Relaxed surfaces of ZrIr3B4 (P63/m)

Miller indices refer to the conventional cell with roughly a = 7.6 Å, c = 3.5 Å. A slab's termination, or an adsorbate's site, needn't be the most stable one. Unless it was free, the lattice is the bulk crystal's, which may come from another functional.

A (20-21) slab with H added as an adsorbate (64 B, 1 H, 48 Ir and 16 Zr atoms), relaxed in r2SCAN with the first 65 atoms held:
129
Lattice="10.3586 0 0 4.8039 14.1174 0 0 0 24.6149" pbc="T T F"
B 4.851 3.88 6.773
B 12.455 10.978 6.807
B 10.715 4.676 6.892
B 4.887 13.88 6.902
B 7.944 11.596 7.015
B 9.587 3.267 7.123
Ir 10.934 6.722 7.067
B 6.886 10.131 7.119
Ir 8.185 13.685 7.08
B 5.365 0.549 7.159
Ir 8.653 5.16 7.247
B 2.616 7.643 7.176
Ir 5.855 12 7.16
Zr 7.024 2.693 7.266
Ir 5.767 5.58 7.288
Zr 4.286 9.735 7.282
Ir 13.437 12.685 7.259
B 7.106 0.131 7.528
B 1.341 0.712 7.534
B 4.393 7.229 7.525
Zr 2.811 5.205 7.6
B 8.841 7.413 7.556
Zr 10.405 12.197 7.606
Ir 4.129 2.252 7.696
Ir 1.202 2.908 7.747
Ir 11.75 9.333 7.713
Ir 8.839 9.777 7.795
Ir 9.277 1.246 7.931
Ir 6.506 8.234 8.011
B 5.121 3.994 8.575
B 12.736 11.075 8.591
B 2.539 0.838 8.726
B 7.226 4.872 8.722
B 10.097 7.982 8.698
B 4.504 11.922 8.76
Ir 5.833 0.664 9.298
Ir 3.062 7.731 9.327
B 7.769 1.677 9.455
B 1.583 4.088 9.503
B 5.014 8.693 9.5
B 9.199 11.073 9.507
Zr 9.441 3.762 9.612
Ir 8.255 6.594 9.618
Zr 6.704 10.782 9.622
Ir 5.477 13.658 9.612
Ir 11.092 6.108 9.708
Ir 8.325 13.083 9.704
B 3.65 1.472 9.866
B 11.266 8.514 9.886
Ir 6.55 3.334 10.025
Zr 5.372 6.201 10
Ir 3.814 10.391 10.043
Zr 12.955 13.284 9.981
B 9.783 1.228 10.104
Ir 3.653 3.839 10.067
Ir 11.263 10.899 10.082
B 2.803 5.825 10.223
B 7.027 8.25 10.177
B 10.39 12.873 10.23
Ir 1.344 2.194 10.505
Ir 8.942 9.225 10.562
B 7.586 5.016 10.934
B 4.821 12.092 10.934
B 4.787 1.88 11.048
B 12.402 8.959 11.067
B 9.601 5.822 11.181
B 6.807 12.861 11.18
Ir 8.244 1.608 11.548
Ir 5.486 8.641 11.605
B 10.156 2.585 11.932
B 4.023 5.017 11.891
B 11.585 12.085 11.887
Ir 3.171 7.001 12.048
B 7.399 9.609 12.003
Ir 10.725 14.057 12.036
Ir 3.01 0.444 12.073
Zr 11.813 4.639 12.115
Ir 10.636 7.505 12.092
Zr 9.036 11.665 12.136
B 5.917 2.323 12.228
B 13.525 9.408 12.258
Ir 6.093 4.73 12.406
Ir 13.639 11.869 12.387
Zr 0.116 0.046 12.495
Ir 8.93 4.243 12.495
Zr 7.742 7.077 12.497
Ir 6.154 11.296 12.504
B 1.814 2.144 12.613
B 5.241 6.753 12.611
B 12.785 13.869 12.614
B 9.416 9.163 12.662
Ir 3.761 3.109 12.787
Ir 11.368 10.172 12.827
B 7.074 2.857 13.414
B 9.951 5.968 13.392
B 4.239 10.031 13.441
B 7.126 13.031 13.356
B 12.065 6.845 13.542
B 9.252 13.877 13.526
Ir 10.678 2.605 14.095
Ir 7.895 9.59 14.176
Ir 8.344 1.071 14.322
Ir 5.432 1.504 14.404
Ir 5.613 7.93 14.368
Ir 13.044 8.565 14.446
Zr 4.012 5.629 14.513
Zr 11.584 12.749 14.522
B 8.331 3.417 14.554
B 2.434 3.61 14.586
B 5.503 10.137 14.56
B 10.067 10.696 14.604
Zr 2.535 1.1 14.834
Ir 11.407 5.254 14.829
Zr 10.15 8.151 14.84
B 4.206 3.192 14.941
Ir 8.521 5.675 14.864
Ir 8.547 12.268 14.859
B 10.299 0.711 14.99
Ir 6.244 4.114 15.047
B 7.59 7.568 14.987
B 11.781 10.258 14.972
Ir 5.78 12.967 14.956
Ir 13.746 11.283 15.138
B 14.041 13.354 15.07
B 6.459 6.162 15.219
B 6.743 11.08 15.212
B 9.527 13.977 15.309
B 12.328 6.941 15.354
H 13.709 11.038 16.709

A (20-21) slab with H added as an adsorbate (64 B, 1 H, 48 Ir and 16 Zr atoms), relaxed in r2SCAN with the first 65 atoms held:
129
Lattice="10.3586 0 0 4.8039 14.1174 0 0 0 24.6149" pbc="T T F"
B 4.851 3.88 6.773
B 12.455 10.978 6.807
B 10.715 4.676 6.892
B 4.887 13.88 6.902
B 7.944 11.596 7.015
B 9.587 3.267 7.123
Ir 10.934 6.722 7.067
B 6.886 10.131 7.119
Ir 8.185 13.685 7.08
B 5.365 0.549 7.159
Ir 8.653 5.16 7.247
B 2.616 7.643 7.176
Ir 5.855 12 7.16
Zr 7.024 2.693 7.266
Ir 5.767 5.58 7.288
Zr 4.286 9.735 7.282
Ir 13.437 12.685 7.259
B 7.106 0.131 7.528
B 1.341 0.712 7.534
B 4.393 7.229 7.525
Zr 2.811 5.205 7.6
B 8.841 7.413 7.556
Zr 10.405 12.197 7.606
Ir 4.129 2.252 7.696
Ir 1.202 2.908 7.747
Ir 11.75 9.333 7.713
Ir 8.839 9.777 7.795
Ir 9.277 1.246 7.931
Ir 6.506 8.234 8.011
B 5.121 3.994 8.575
B 12.736 11.075 8.591
B 2.539 0.838 8.726
B 7.226 4.872 8.722
B 10.097 7.982 8.698
B 4.504 11.922 8.76
Ir 5.833 0.664 9.298
Ir 3.062 7.731 9.327
B 7.769 1.677 9.455
B 1.583 4.088 9.503
B 5.014 8.693 9.5
B 9.199 11.073 9.507
Zr 9.441 3.762 9.612
Ir 8.255 6.594 9.618
Zr 6.704 10.782 9.622
Ir 5.477 13.658 9.612
Ir 11.092 6.108 9.708
Ir 8.325 13.083 9.704
B 3.65 1.472 9.866
B 11.266 8.514 9.886
Ir 6.55 3.334 10.025
Zr 5.372 6.201 10
Ir 3.814 10.391 10.043
Zr 12.955 13.284 9.981
B 9.783 1.228 10.104
Ir 3.653 3.839 10.067
Ir 11.263 10.899 10.082
B 2.803 5.825 10.223
B 7.027 8.25 10.177
B 10.39 12.873 10.23
Ir 1.344 2.194 10.505
Ir 8.942 9.225 10.562
B 7.586 5.016 10.934
B 4.821 12.092 10.934
B 4.787 1.88 11.048
B 12.402 8.959 11.067
B 9.599 5.822 11.183
B 6.819 12.862 11.173
Ir 8.251 1.606 11.557
Ir 5.483 8.651 11.609
B 10.161 2.582 11.939
B 4.022 5.016 11.891
B 11.605 12.079 11.884
Ir 3.173 7.001 12.048
B 7.403 9.615 12.007
Ir 10.738 14.052 12.031
Ir 3.021 0.446 12.07
Zr 11.812 4.632 12.115
Ir 10.629 7.506 12.089
Zr 9.037 11.669 12.134
B 5.919 2.318 12.248
B 3.204 9.398 12.269
Ir 6.091 4.739 12.409
Ir 13.668 11.842 12.405
Zr 0.132 0.043 12.478
Ir 8.935 4.239 12.504
Zr 7.738 7.082 12.506
Ir 6.161 11.296 12.481
B 1.823 2.137 12.615
B 5.243 6.769 12.627
B 12.802 13.864 12.608
B 9.415 9.17 12.66
Ir 3.771 3.106 12.79
Ir 11.361 10.168 12.809
B 7.1 2.851 13.441
B 9.952 5.969 13.391
B 7.142 13.024 13.357
B 12.056 6.843 13.534
B 4.38 9.936 13.506
B 9.265 13.893 13.519
Ir 10.686 2.563 14.103
Ir 7.9 9.62 14.182
Ir 8.363 1.026 14.327
Ir 5.465 1.507 14.399
Ir 5.594 7.981 14.37
Ir 13.056 8.588 14.416
Zr 4.004 5.639 14.512
Zr 11.573 12.738 14.504
B 8.349 3.452 14.566
B 2.422 3.591 14.57
B 5.649 10.443 14.582
B 10.029 10.686 14.567
Zr 2.555 1.074 14.832
Ir 11.409 5.248 14.819
Zr 10.139 8.139 14.847
Ir 8.547 12.269 14.842
B 4.212 3.186 14.939
Ir 8.508 5.702 14.859
Ir 5.763 12.824 14.904
B 10.342 0.627 14.976
Ir 6.238 4.135 15.042
B 7.575 7.617 14.999
B 11.788 10.269 14.955
Ir 13.776 11.252 15.031
B 14.039 13.325 15.091
B 6.449 6.198 15.19
B 12.315 6.956 15.328
B 9.507 13.975 15.305
B 6.85 10.97 15.727
H 6.895 10.723 16.895

A (20-21) slab with H added as an adsorbate (64 B, 1 H, 48 Ir and 16 Zr atoms), relaxed in r2SCAN with the first 65 atoms held:
129
Lattice="10.3586 0 0 4.8039 14.1174 0 0 0 24.6149" pbc="T T F"
B 4.851 3.88 6.773
B 12.455 10.978 6.807
B 10.715 4.676 6.892
B 4.887 13.88 6.902
B 7.944 11.596 7.015
B 9.587 3.267 7.123
Ir 10.934 6.722 7.067
B 6.886 10.131 7.119
Ir 8.185 13.685 7.08
B 5.365 0.549 7.159
Ir 8.653 5.16 7.247
B 2.616 7.643 7.176
Ir 5.855 12 7.16
Zr 7.024 2.693 7.266
Ir 5.767 5.58 7.288
Zr 4.286 9.735 7.282
Ir 13.437 12.685 7.259
B 7.106 0.131 7.528
B 1.341 0.712 7.534
B 4.393 7.229 7.525
Zr 2.811 5.205 7.6
B 8.841 7.413 7.556
Zr 10.405 12.197 7.606
Ir 4.129 2.252 7.696
Ir 1.202 2.908 7.747
Ir 11.75 9.333 7.713
Ir 8.839 9.777 7.795
Ir 9.277 1.246 7.931
Ir 6.506 8.234 8.011
B 5.121 3.994 8.575
B 12.736 11.075 8.591
B 2.539 0.838 8.726
B 7.226 4.872 8.722
B 10.097 7.982 8.698
B 4.504 11.922 8.76
Ir 5.833 0.664 9.298
Ir 3.062 7.731 9.327
B 7.769 1.677 9.455
B 1.583 4.088 9.503
B 5.014 8.693 9.5
B 9.199 11.073 9.507
Zr 9.441 3.762 9.612
Ir 8.255 6.594 9.618
Zr 6.704 10.782 9.622
Ir 5.477 13.658 9.612
Ir 11.092 6.108 9.708
Ir 8.325 13.083 9.704
B 3.65 1.472 9.866
B 11.266 8.514 9.886
Ir 6.55 3.334 10.025
Zr 5.372 6.201 10
Ir 3.814 10.391 10.043
Zr 12.955 13.284 9.981
B 9.783 1.228 10.104
Ir 3.653 3.839 10.067
Ir 11.263 10.899 10.082
B 2.803 5.825 10.223
B 7.027 8.25 10.177
B 10.39 12.873 10.23
Ir 1.344 2.194 10.505
Ir 8.942 9.225 10.562
B 7.586 5.016 10.934
B 4.821 12.092 10.934
B 4.787 1.88 11.048
B 12.402 8.959 11.067
B 9.617 5.836 11.184
B 6.792 12.882 11.173
Ir 8.245 1.615 11.554
Ir 5.489 8.633 11.608
B 10.163 2.591 11.936
B 4.043 5.005 11.891
B 11.583 12.068 11.9
Ir 3.186 6.983 12.027
B 7.386 9.604 11.997
Zr 8.994 11.706 12.044
Ir 10.728 14.052 12.035
Ir 3.011 0.46 12.063
Zr 11.825 4.634 12.114
Ir 10.65 7.532 12.109
B 5.93 2.318 12.227
B 13.499 9.354 12.266
Ir 6.113 4.71 12.412
Ir 13.646 11.869 12.407
Zr 0.118 0.06 12.496
Ir 8.943 4.255 12.491
Zr 7.758 7.075 12.503
Ir 6.155 11.304 12.488
B 1.813 2.149 12.616
B 5.25 6.72 12.592
B 12.788 13.882 12.607
B 9.435 9.189 12.685
Ir 3.779 3.102 12.787
Ir 11.342 10.224 13.047
B 4.319 10.006 13.309
B 7.111 13.048 13.333
B 7.103 2.845 13.416
B 9.979 5.974 13.395
B 12.104 6.841 13.54
B 9.243 13.874 13.516
Ir 10.675 2.61 14.101
Ir 7.866 9.586 14.185
B 9.692 10.66 14.211
Ir 8.34 1.053 14.32
Ir 5.449 1.471 14.409
Ir 5.639 7.861 14.364
Ir 13.219 8.526 14.398
Zr 4.043 5.594 14.515
Zr 11.613 12.745 14.491
B 8.38 3.42 14.557
B 2.44 3.601 14.577
B 5.443 9.991 14.601
Zr 2.552 1.114 14.833
Ir 11.441 5.254 14.822
Ir 8.507 12.265 14.832
B 4.234 3.164 14.941
Ir 8.57 5.678 14.88
Zr 10.244 8.122 14.875
B 10.293 0.734 15.008
B 7.628 7.555 14.985
Ir 13.95 11.259 15.009
Ir 5.784 12.998 14.961
Ir 6.288 4.079 15.06
B 14.056 13.37 15.101
B 6.503 6.124 15.225
B 12.159 10.151 15.199
B 6.64 11.076 15.178
B 12.392 6.931 15.334
B 9.523 13.941 15.302
H 11.306 10.03 16.098

A (20-21) slab with O2H added as an adsorbate (64 B, 1 H, 48 Ir, 2 O and 16 Zr atoms), relaxed in r2SCAN with the first 65 atoms held:
131
Lattice="10.3586 0 0 4.8039 14.1174 0 0 0 24.6149" pbc="T T F"
B 4.851 3.88 6.773
B 12.455 10.978 6.807
B 10.715 4.676 6.892
B 4.887 13.88 6.902
B 7.944 11.596 7.015
B 9.587 3.267 7.123
Ir 10.934 6.722 7.067
B 6.886 10.131 7.119
Ir 8.185 13.685 7.08
B 5.365 0.549 7.159
Ir 8.653 5.16 7.247
B 2.616 7.643 7.176
Ir 5.855 12 7.16
Zr 7.024 2.693 7.266
Ir 5.767 5.58 7.288
Zr 4.286 9.735 7.282
Ir 13.437 12.685 7.259
B 7.106 0.131 7.528
B 1.341 0.712 7.534
B 4.393 7.229 7.525
Zr 2.811 5.205 7.6
B 8.841 7.413 7.556
Zr 10.405 12.197 7.606
Ir 4.129 2.252 7.696
Ir 1.202 2.908 7.747
Ir 11.75 9.333 7.713
Ir 8.839 9.777 7.795
Ir 9.277 1.246 7.931
Ir 6.506 8.234 8.011
B 5.121 3.994 8.575
B 12.736 11.075 8.591
B 2.539 0.838 8.726
B 7.226 4.872 8.722
B 10.097 7.982 8.698
B 4.504 11.922 8.76
Ir 5.833 0.664 9.298
Ir 3.062 7.731 9.327
B 7.769 1.677 9.455
B 1.583 4.088 9.503
B 5.014 8.693 9.5
B 9.199 11.073 9.507
Zr 9.441 3.762 9.612
Ir 8.255 6.594 9.618
Zr 6.704 10.782 9.622
Ir 5.477 13.658 9.612
Ir 11.092 6.108 9.708
Ir 8.325 13.083 9.704
B 3.65 1.472 9.866
B 11.266 8.514 9.886
Ir 6.55 3.334 10.025
Zr 5.372 6.201 10
Ir 3.814 10.391 10.043
Zr 12.955 13.284 9.981
B 9.783 1.228 10.104
Ir 3.653 3.839 10.067
Ir 11.263 10.899 10.082
B 2.803 5.825 10.223
B 7.027 8.25 10.177
B 10.39 12.873 10.23
Ir 1.344 2.194 10.505
Ir 8.942 9.225 10.562
B 7.586 5.016 10.934
B 4.821 12.092 10.934
B 4.787 1.88 11.048
B 12.402 8.959 11.067
B 9.6 5.821 11.179
B 6.814 12.872 11.186
Ir 8.245 1.611 11.548
Ir 5.484 8.647 11.61
B 10.157 2.582 11.922
B 4.03 5.007 11.888
B 11.597 12.083 11.884
Ir 3.175 6.995 12.046
B 7.403 9.613 12.012
Ir 10.714 14.057 12.034
Ir 3.013 0.457 12.077
Zr 11.812 4.619 12.104
Ir 10.633 7.5 12.09
Zr 9.029 11.679 12.135
B 5.934 2.318 12.218
B 13.542 9.362 12.245
Ir 6.099 4.734 12.408
Ir 13.666 11.868 12.409
Zr 0.142 0.061 12.499
Ir 8.933 4.242 12.496
Zr 7.745 7.075 12.502
Ir 6.164 11.306 12.513
B 5.243 6.748 12.616
B 12.788 13.879 12.601
B 1.838 2.122 12.691
B 9.414 9.159 12.659
Ir 3.774 3.106 12.773
Ir 11.35 10.167 12.81
B 7.081 2.851 13.417
B 9.963 5.961 13.397
B 4.285 9.992 13.39
B 7.139 13.093 13.4
B 12.062 6.826 13.531
B 9.197 13.9 13.535
Ir 10.654 2.583 14.089
Ir 7.906 9.586 14.186
Ir 8.325 1.052 14.315
Ir 5.442 1.483 14.395
Ir 5.614 7.924 14.368
Ir 13.041 8.571 14.421
B 2.396 3.541 14.469
Zr 4.003 5.613 14.506
Zr 11.576 12.742 14.492
B 8.336 3.421 14.551
B 5.483 10.138 14.572
B 10.069 10.692 14.575
Ir 11.421 5.232 14.809
Zr 10.151 8.129 14.849
B 4.221 3.168 14.898
Ir 8.52 5.674 14.864
Ir 8.55 12.261 14.859
B 10.275 0.679 14.966
Ir 6.244 4.102 15.047
B 7.588 7.564 14.992
B 11.808 10.275 14.952
Ir 13.79 11.257 15.029
Ir 5.751 12.928 14.955
B 14.026 13.344 15.095
B 6.456 6.151 15.215
B 6.747 11.061 15.223
Zr 2.514 1.091 15.327
B 12.328 6.937 15.334
B 9.548 13.962 15.295
O 2.968 1.002 17.289
O 1.722 1.774 17.308
H 1.074 1.13 17.644

A (20-21) slab with O2H added as an adsorbate (64 B, 1 H, 48 Ir, 2 O and 16 Zr atoms), relaxed in r2SCAN with the first 65 atoms held:
131
Lattice="10.3586 0 0 4.8039 14.1174 0 0 0 24.6149" pbc="T T F"
B 4.851 3.88 6.773
B 12.455 10.978 6.807
B 10.715 4.676 6.892
B 4.887 13.88 6.902
B 7.944 11.596 7.015
B 9.587 3.267 7.123
Ir 10.934 6.722 7.067
B 6.886 10.131 7.119
Ir 8.185 13.685 7.08
B 5.365 0.549 7.159
Ir 8.653 5.16 7.247
B 2.616 7.643 7.176
Ir 5.855 12 7.16
Zr 7.024 2.693 7.266
Ir 5.767 5.58 7.288
Zr 4.286 9.735 7.282
Ir 13.437 12.685 7.259
B 7.106 0.131 7.528
B 1.341 0.712 7.534
B 4.393 7.229 7.525
Zr 2.811 5.205 7.6
B 8.841 7.413 7.556
Zr 10.405 12.197 7.606
Ir 4.129 2.252 7.696
Ir 1.202 2.908 7.747
Ir 11.75 9.333 7.713
Ir 8.839 9.777 7.795
Ir 9.277 1.246 7.931
Ir 6.506 8.234 8.011
B 5.121 3.994 8.575
B 12.736 11.075 8.591
B 2.539 0.838 8.726
B 7.226 4.872 8.722
B 10.097 7.982 8.698
B 4.504 11.922 8.76
Ir 5.833 0.664 9.298
Ir 3.062 7.731 9.327
B 7.769 1.677 9.455
B 1.583 4.088 9.503
B 5.014 8.693 9.5
B 9.199 11.073 9.507
Zr 9.441 3.762 9.612
Ir 8.255 6.594 9.618
Zr 6.704 10.782 9.622
Ir 5.477 13.658 9.612
Ir 11.092 6.108 9.708
Ir 8.325 13.083 9.704
B 3.65 1.472 9.866
B 11.266 8.514 9.886
Ir 6.55 3.334 10.025
Zr 5.372 6.201 10
Ir 3.814 10.391 10.043
Zr 12.955 13.284 9.981
B 9.783 1.228 10.104
Ir 3.653 3.839 10.067
Ir 11.263 10.899 10.082
B 2.803 5.825 10.223
B 7.027 8.25 10.177
B 10.39 12.873 10.23
Ir 1.344 2.194 10.505
Ir 8.942 9.225 10.562
B 7.586 5.016 10.934
B 4.821 12.092 10.934
B 4.787 1.88 11.048
B 12.402 8.959 11.067
B 9.603 5.829 11.182
B 6.811 12.862 11.18
Ir 8.246 1.614 11.552
Ir 5.481 8.643 11.607
B 10.158 2.592 11.932
B 4.023 5.015 11.892
B 11.605 12.077 11.883
B 7.404 9.601 12.004
Ir 10.729 14.05 12.033
Ir 3.012 0.445 12.072
Zr 11.807 4.646 12.115
Ir 3.164 7.001 12.051
Ir 10.629 7.51 12.098
Zr 9.034 11.659 12.123
B 5.921 2.321 12.227
B 3.194 9.357 12.236
Ir 6.097 4.727 12.408
Ir 13.67 11.878 12.412
Zr 0.125 0.058 12.49
Ir 8.939 4.252 12.499
Zr 7.759 7.081 12.507
Ir 6.155 11.295 12.5
B 1.816 2.147 12.614
B 5.244 6.747 12.607
B 12.793 13.882 12.609
B 9.431 9.144 12.712
Ir 3.763 3.105 12.787
Ir 11.361 10.172 12.801
B 7.078 2.849 13.417
B 9.965 6.017 13.444
B 4.287 9.998 13.385
B 7.128 13.028 13.351
B 12.012 6.857 13.548
B 9.25 13.87 13.519
Ir 10.677 2.601 14.1
Ir 7.9 9.586 14.175
Ir 8.341 1.054 14.322
Ir 5.435 1.49 14.403
Ir 5.608 7.92 14.363
Ir 13.049 8.565 14.419
B 8.337 3.419 14.547
Zr 4.018 5.612 14.5
B 10.038 10.66 14.493
Zr 11.578 12.752 14.508
B 2.435 3.59 14.584
B 5.49 10.122 14.568
Zr 2.536 1.09 14.833
Ir 11.425 5.245 14.837
Ir 8.547 12.252 14.845
B 4.207 3.175 14.942
Ir 8.505 5.659 14.869
B 11.829 10.278 14.913
Ir 5.768 12.949 14.948
B 10.299 0.7 14.993
B 7.569 7.558 14.975
Ir 13.792 11.258 15.03
Ir 6.245 4.099 15.051
B 14.041 13.348 15.085
B 6.455 6.15 15.229
Zr 10.135 8.126 15.205
B 6.739 11.068 15.224
B 12.376 6.934 15.329
B 9.519 13.963 15.301
O 9.918 8.024 17.104
H 8.822 6.659 17.73
O 9.369 7.323 18.188

A (20-21) slab (64 B, 48 Ir and 16 Zr atoms), relaxed in r2SCAN with the first 65 atoms held:
128
Lattice="10.3586 0 0 4.8039 14.1174 0 0 0 24.6149" pbc="T T F"
B 4.851 3.88 6.773
B 12.455 10.978 6.807
B 10.715 4.676 6.892
B 4.887 13.88 6.902
B 7.944 11.596 7.015
B 9.587 3.267 7.123
Ir 10.934 6.722 7.067
B 6.886 10.131 7.119
Ir 8.185 13.685 7.08
B 5.365 0.549 7.159
Ir 8.653 5.16 7.247
B 2.616 7.643 7.176
Ir 5.855 12 7.16
Zr 7.024 2.693 7.266
Ir 5.767 5.58 7.288
Zr 4.286 9.735 7.282
Ir 13.437 12.685 7.259
B 7.106 0.131 7.528
B 1.341 0.712 7.534
B 4.393 7.229 7.525
Zr 2.811 5.205 7.6
B 8.841 7.413 7.556
Zr 10.405 12.197 7.606
Ir 4.129 2.252 7.696
Ir 1.202 2.908 7.747
Ir 11.75 9.333 7.713
Ir 8.839 9.777 7.795
Ir 9.277 1.246 7.931
Ir 6.506 8.234 8.011
B 5.121 3.994 8.575
B 12.736 11.075 8.591
B 2.539 0.838 8.726
B 7.226 4.872 8.722
B 10.097 7.982 8.698
B 4.504 11.922 8.76
Ir 5.833 0.664 9.298
Ir 3.062 7.731 9.327
B 7.769 1.677 9.455
B 1.583 4.088 9.503
B 5.014 8.693 9.5
B 9.199 11.073 9.507
Zr 9.441 3.762 9.612
Ir 8.255 6.594 9.618
Zr 6.704 10.782 9.622
Ir 5.477 13.658 9.612
Ir 11.092 6.108 9.708
Ir 8.325 13.083 9.704
B 3.65 1.472 9.866
B 11.266 8.514 9.886
Ir 6.55 3.334 10.025
Zr 5.372 6.201 10
Ir 3.814 10.391 10.043
Zr 12.955 13.284 9.981
B 9.783 1.228 10.104
Ir 3.653 3.839 10.067
Ir 11.263 10.899 10.082
B 2.803 5.825 10.223
B 7.027 8.25 10.177
B 10.39 12.873 10.23
Ir 1.344 2.194 10.505
Ir 8.942 9.225 10.562
B 7.586 5.016 10.934
B 4.821 12.092 10.934
B 4.787 1.88 11.048
B 12.402 8.959 11.067
B 9.603 5.823 11.181
B 6.812 12.865 11.181
Ir 8.248 1.614 11.552
Ir 5.486 8.646 11.609
B 10.161 2.589 11.935
B 4.028 5.015 11.89
B 11.602 12.082 11.884
Ir 3.177 6.999 12.048
B 7.406 9.611 12.011
Ir 10.73 14.056 12.033
Ir 3.016 0.448 12.072
Zr 11.817 4.637 12.114
Ir 10.638 7.505 12.091
Zr 9.039 11.672 12.134
B 5.923 2.326 12.232
B 13.541 9.368 12.248
Ir 6.097 4.73 12.408
Ir 13.667 11.873 12.412
Zr 0.126 0.057 12.494
Ir 8.934 4.245 12.497
Zr 7.748 7.076 12.503
Ir 6.157 11.3 12.504
B 1.817 2.145 12.614
B 5.246 6.751 12.611
B 12.794 13.885 12.607
B 9.418 9.162 12.661
Ir 3.769 3.109 12.787
Ir 11.356 10.174 12.816
B 7.092 2.86 13.421
B 9.963 5.968 13.394
B 4.292 9.999 13.39
B 7.131 13.035 13.354
B 12.069 6.842 13.54
B 9.256 13.882 13.523
Ir 10.68 2.603 14.102
Ir 7.911 9.594 14.184
Ir 8.346 1.063 14.321
Ir 5.441 1.504 14.4
Ir 5.627 7.93 14.367
Ir 13.058 8.587 14.422
Zr 4.021 5.632 14.513
Zr 11.589 12.76 14.507
B 8.355 3.43 14.561
B 2.437 3.61 14.588
B 5.491 10.125 14.58
B 10.081 10.705 14.584
Zr 2.543 1.104 14.833
Ir 11.421 5.259 14.829
B 4.215 3.193 14.94
Ir 8.534 5.681 14.869
Zr 10.164 8.143 14.851
Ir 8.557 12.27 14.854
B 10.302 0.708 14.996
Ir 6.255 4.114 15.05
B 7.602 7.573 14.992
B 11.822 10.289 14.955
Ir 13.806 11.272 15.033
Ir 5.78 12.957 14.956
B 14.05 13.362 15.096
B 6.474 6.162 15.22
B 6.746 11.078 15.214
B 12.339 6.958 15.342
B 9.533 13.98 15.309

A (20-21) slab with S added as an adsorbate (64 B, 48 Ir, 1 S and 16 Zr atoms), relaxed in r2SCAN with the first 65 atoms held:
129
Lattice="10.3586 0 0 4.8039 14.1174 0 0 0 24.6149" pbc="T T F"
B 4.851 3.88 6.773
B 12.455 10.978 6.807
B 10.715 4.676 6.892
B 4.887 13.88 6.902
B 7.944 11.596 7.015
B 9.587 3.267 7.123
Ir 10.934 6.722 7.067
B 6.886 10.131 7.119
Ir 8.185 13.685 7.08
B 5.365 0.549 7.159
Ir 8.653 5.16 7.247
B 2.616 7.643 7.176
Ir 5.855 12 7.16
Zr 7.024 2.693 7.266
Ir 5.767 5.58 7.288
Zr 4.286 9.735 7.282
Ir 13.437 12.685 7.259
B 7.106 0.131 7.528
B 1.341 0.712 7.534
B 4.393 7.229 7.525
Zr 2.811 5.205 7.6
B 8.841 7.413 7.556
Zr 10.405 12.197 7.606
Ir 4.129 2.252 7.696
Ir 1.202 2.908 7.747
Ir 11.75 9.333 7.713
Ir 8.839 9.777 7.795
Ir 9.277 1.246 7.931
Ir 6.506 8.234 8.011
B 5.121 3.994 8.575
B 12.736 11.075 8.591
B 2.539 0.838 8.726
B 7.226 4.872 8.722
B 10.097 7.982 8.698
B 4.504 11.922 8.76
Ir 5.833 0.664 9.298
Ir 3.062 7.731 9.327
B 7.769 1.677 9.455
B 1.583 4.088 9.503
B 5.014 8.693 9.5
B 9.199 11.073 9.507
Zr 9.441 3.762 9.612
Ir 8.255 6.594 9.618
Zr 6.704 10.782 9.622
Ir 5.477 13.658 9.612
Ir 11.092 6.108 9.708
Ir 8.325 13.083 9.704
B 3.65 1.472 9.866
B 11.266 8.514 9.886
Ir 6.55 3.334 10.025
Zr 5.372 6.201 10
Ir 3.814 10.391 10.043
Zr 12.955 13.284 9.981
B 9.783 1.228 10.104
Ir 3.653 3.839 10.067
Ir 11.263 10.899 10.082
B 2.803 5.825 10.223
B 7.027 8.25 10.177
B 10.39 12.873 10.23
Ir 1.344 2.194 10.505
Ir 8.942 9.225 10.562
B 7.586 5.016 10.934
B 4.821 12.092 10.934
B 4.787 1.88 11.048
B 12.402 8.959 11.067
B 9.618 5.835 11.184
B 6.81 12.877 11.18
Ir 8.245 1.612 11.555
Ir 5.494 8.637 11.608
B 10.162 2.592 11.932
B 4.039 5.009 11.889
B 11.587 12.069 11.908
Ir 3.181 6.987 12.032
B 7.396 9.615 11.994
Ir 10.735 14.052 12.038
Ir 3.014 0.471 12.054
Zr 11.826 4.64 12.112
Ir 10.647 7.527 12.115
Zr 9.028 11.683 12.11
B 5.929 2.32 12.225
B 13.45 9.363 12.295
Ir 6.112 4.708 12.408
Ir 13.648 11.869 12.403
Zr 0.119 0.067 12.493
Ir 8.936 4.252 12.488
Zr 7.759 7.074 12.496
Ir 6.152 11.303 12.49
B 1.809 2.154 12.612
B 5.247 6.714 12.577
B 12.785 13.873 12.621
B 9.423 9.177 12.693
Ir 3.775 3.11 12.791
Ir 11.356 10.214 12.997
B 4.334 10.01 13.254
B 7.101 13.062 13.318
B 7.104 2.853 13.408
B 9.972 5.962 13.384
B 12.101 6.853 13.547
B 9.244 13.894 13.506
Ir 10.669 2.633 14.098
Ir 7.846 9.59 14.181
Ir 8.339 1.052 14.321
Ir 5.65 7.846 14.344
Ir 5.458 1.49 14.4
Ir 13.241 8.517 14.421
Zr 4.043 5.598 14.514
B 9.798 10.658 14.483
Zr 11.591 12.724 14.537
B 8.377 3.408 14.555
B 2.441 3.62 14.583
B 5.474 9.95 14.574
Zr 2.559 1.145 14.829
Ir 11.439 5.269 14.826
Ir 8.47 12.314 14.808
B 4.242 3.176 14.942
Ir 8.572 5.667 14.878
Zr 10.178 8.118 14.879
B 10.294 0.76 15.006
B 7.629 7.55 14.987
Ir 14.08 11.26 14.983
Ir 5.798 13.052 14.973
Ir 6.294 4.08 15.058
B 12.285 10.245 15.13
B 6.605 11.107 15.15
B 14.062 13.374 15.088
B 6.508 6.118 15.227
B 12.389 6.948 15.338
B 9.513 13.967 15.281
S 10.761 10.423 16.22
